Relaxed surfaces of CoTa3Se6 (P6322)

Miller indices refer to the conventional cell with roughly a = 6.0 Å, c = 12.7 Å. A slab's termination, or an adsorbate's site, needn't be the most stable one. Unless it was free, the lattice is the bulk crystal's, which may come from another functional.

A (0001) slab (4 Co, 24 Se and 12 Ta atoms), relaxed in RPBE:
40
Lattice="6.0765 0 0 0 10.5235 0 0 0 27.7741" pbc="T T F"
Co 0.035 7.017 7.987
Se 4.055 0.017 9.001
Se 1.011 1.758 9.036
Se 4.055 3.489 8.999
Se 1.058 5.16 8.998
Se 3.966 7.018 8.958
Se 1.059 8.875 8.995
Ta 6.033 0.024 10.706
Ta 3.056 1.752 10.699
Ta 6.024 3.479 10.713
Ta 3.094 5.248 10.691
Ta 6.067 7.017 10.686
Ta 3.092 8.789 10.7
Se 1.033 5.265 12.327
Se 1.009 8.77 12.329
Se 4.053 0.024 12.397
Se 1.025 1.74 12.373
Se 4.019 3.504 12.397
Se 4.073 6.993 12.359
Co 0.014 3.507 13.896
Co 3.025 8.769 13.879
Se 2.006 0.003 15.447
Se 5.042 1.732 15.416
Se 2.03 3.509 15.447
Se 5.062 5.286 15.377
Se 2.014 7.003 15.402
Se 5.096 8.766 15.378
Ta 3.047 1.755 17.088
Ta 6.022 3.527 17.076
Ta 3.082 5.287 17.069
Ta 6.058 7.014 17.075
Ta 3.091 8.742 17.061
Ta 6.021 10.51 17.084
Se 2.027 7.02 18.739
Se 5.149 1.757 18.817
Se 1.979 3.614 18.78
Se 5.06 5.28 18.774
Se 5.06 8.751 18.775
Se 1.981 10.423 18.776
Co 3.003 1.757 19.788

A (0001) slab with H added as an adsorbate (4 Co, 1 H, 24 Se and 12 Ta atoms, net moment 0.3 μB), relaxed in RPBE with the first 21 atoms held:
41
Lattice="6.0765 0 0 0 10.5235 0 0 0 27.7741" pbc="T T F"
Co 0.035 7.017 6.737
Se 4.055 3.489 7.749
Se 1.058 5.16 7.748
Se 3.966 7.018 7.708
Se 1.059 8.875 7.745
Se 4.055 0.017 7.751
Se 1.011 1.758 7.786
Ta 3.056 1.752 9.449
Ta 3.094 5.248 9.441
Ta 6.067 7.017 9.436
Ta 3.092 8.789 9.45
Ta 6.033 0.024 9.456
Ta 6.024 3.479 9.463
Se 4.053 0.024 11.147
Se 1.025 1.74 11.123
Se 4.019 3.504 11.147
Se 1.033 5.265 11.077
Se 4.073 6.993 11.109
Se 1.009 8.77 11.079
Co 0.014 3.507 12.646
Co 3.025 8.769 12.629
Se 5.066 5.275 14.144
Se 5.096 8.762 14.143
Se 5.049 1.727 14.154
Se 2.017 3.511 14.199
Se 2.025 7.001 14.175
Se 2.005 10.516 14.195
Ta 3.053 1.746 15.837
Ta 6.016 3.504 15.844
Ta 3.091 5.266 15.84
Ta 6.059 7.01 15.843
Ta 3.094 8.748 15.833
Ta 6.024 10.512 15.848
Se 2.006 3.531 17.508
Se 5.071 5.267 17.541
Se 2.034 7.009 17.502
Se 5.072 8.747 17.541
Se 2.006 10.485 17.507
Se 5.079 1.746 17.555
Co 2.995 1.743 18.828
H 3.004 1.712 20.38

A (0001) slab with H added as an adsorbate (4 Co, 1 H, 24 Se and 12 Ta atoms, net moment 0.6 μB), relaxed in RPBE with the first 21 atoms held:
41
Lattice="6.0765 0 0 0 10.5235 0 0 0 27.7741" pbc="T T F"
Co 0.035 7.017 6.737
Se 4.055 3.489 7.749
Se 1.058 5.16 7.748
Se 3.966 7.018 7.708
Se 1.059 8.875 7.745
Se 4.055 0.017 7.751
Se 1.011 1.758 7.786
Ta 3.056 1.752 9.449
Ta 3.094 5.248 9.441
Ta 6.067 7.017 9.436
Ta 3.092 8.789 9.45
Ta 6.033 0.024 9.456
Ta 6.024 3.479 9.463
Se 4.053 0.024 11.147
Se 1.025 1.74 11.123
Se 4.019 3.504 11.147
Se 1.033 5.265 11.077
Se 4.073 6.993 11.109
Se 1.009 8.77 11.079
Co 0.014 3.507 12.646
Co 3.025 8.769 12.629
Se 5.064 5.281 14.141
Se 5.097 8.765 14.139
Se 5.046 1.729 14.161
Se 2.016 3.513 14.198
Se 2.016 7.003 14.165
Se 1.999 10.516 14.195
Ta 3.054 1.751 15.835
Ta 6.009 3.513 15.845
Ta 3.09 5.279 15.831
Ta 6.059 7.013 15.844
Ta 3.097 8.745 15.823
Ta 6.012 10.514 15.854
Se 2.002 3.561 17.498
Se 5.064 5.275 17.542
Se 2.032 7.017 17.499
Se 5.062 8.75 17.544
Se 2.002 10.467 17.497
Se 5.08 1.752 17.569
Co 2.916 1.751 18.666
H 1.762 1.747 19.636

A (0001) slab with OH added as an adsorbate (4 Co, 1 H, 1 O, 24 Se and 12 Ta atoms, net moment 0.3 μB), relaxed in RPBE with the first 21 atoms held:
42
Lattice="6.0765 0 0 0 10.5235 0 0 0 27.7741" pbc="T T F"
Co 0.035 7.017 6.737
Se 4.055 3.489 7.749
Se 1.058 5.16 7.748
Se 3.966 7.018 7.708
Se 1.059 8.875 7.745
Se 4.055 0.017 7.751
Se 1.011 1.758 7.786
Ta 3.056 1.752 9.449
Ta 3.094 5.248 9.441
Ta 6.067 7.017 9.436
Ta 3.092 8.789 9.45
Ta 6.033 0.024 9.456
Ta 6.024 3.479 9.463
Se 4.053 0.024 11.147
Se 1.025 1.74 11.123
Se 4.019 3.504 11.147
Se 1.033 5.265 11.077
Se 4.073 6.993 11.109
Se 1.009 8.77 11.079
Co 0.014 3.507 12.646
Co 3.025 8.769 12.629
Se 5.066 5.274 14.139
Se 5.099 8.759 14.137
Se 5.046 1.725 14.152
Se 2.019 3.505 14.199
Se 2.024 6.999 14.172
Se 2.007 10.514 14.2
Ta 3.057 1.745 15.844
Ta 6.015 3.503 15.839
Ta 3.093 5.264 15.835
Ta 6.059 7.008 15.84
Ta 3.099 8.744 15.829
Ta 6.019 10.511 15.843
Se 2.003 3.536 17.508
Se 5.071 5.264 17.538
Se 2.034 7.008 17.498
Se 5.074 8.747 17.54
Se 2.005 10.478 17.504
Se 5.086 1.745 17.555
Co 2.984 1.741 18.816
O 3.219 1.727 20.594
H 2.426 1.708 21.156

A (0001) slab with OH added as an adsorbate (4 Co, 1 H, 1 O, 24 Se and 12 Ta atoms, net moment 0.7 μB), relaxed in RPBE with the first 21 atoms held:
42
Lattice="6.0765 0 0 0 10.5235 0 0 0 27.7741" pbc="T T F"
Co 0.035 7.017 6.737
Se 4.055 3.489 7.749
Se 1.058 5.16 7.748
Se 3.966 7.018 7.708
Se 1.059 8.875 7.745
Se 4.055 0.017 7.751
Se 1.011 1.758 7.786
Ta 3.056 1.752 9.449
Ta 3.094 5.248 9.441
Ta 6.067 7.017 9.436
Ta 3.092 8.789 9.45
Ta 6.033 0.024 9.456
Ta 6.024 3.479 9.463
Se 4.053 0.024 11.147
Se 1.025 1.74 11.123
Se 4.019 3.504 11.147
Se 1.033 5.265 11.077
Se 4.073 6.993 11.109
Se 1.009 8.77 11.079
Co 0.014 3.507 12.646
Co 3.025 8.769 12.629
Se 1.974 0.005 14.104
Se 1.989 6.978 14.112
Se 5.072 8.776 14.111
Se 5.016 5.292 14.227
Se 5.12 1.764 14.266
Se 1.894 3.495 14.326
Ta 0.001 7.073 15.812
Ta 3.018 8.782 15.762
Ta 3.03 1.5 15.867
Ta 2.909 5.399 15.941
Ta 6.05 10.427 15.875
Ta 6.027 3.629 16.095
O 3.845 3.451 16.289
H 3.724 3.442 17.271
Co 1.233 1.991 17.523
Se 1.963 7.165 17.537
Se 4.992 8.723 17.492
Se 5.013 5.543 17.647
Se 2 10.303 17.645
Se 5.028 1.397 17.804
Se 1.714 4.107 18.093
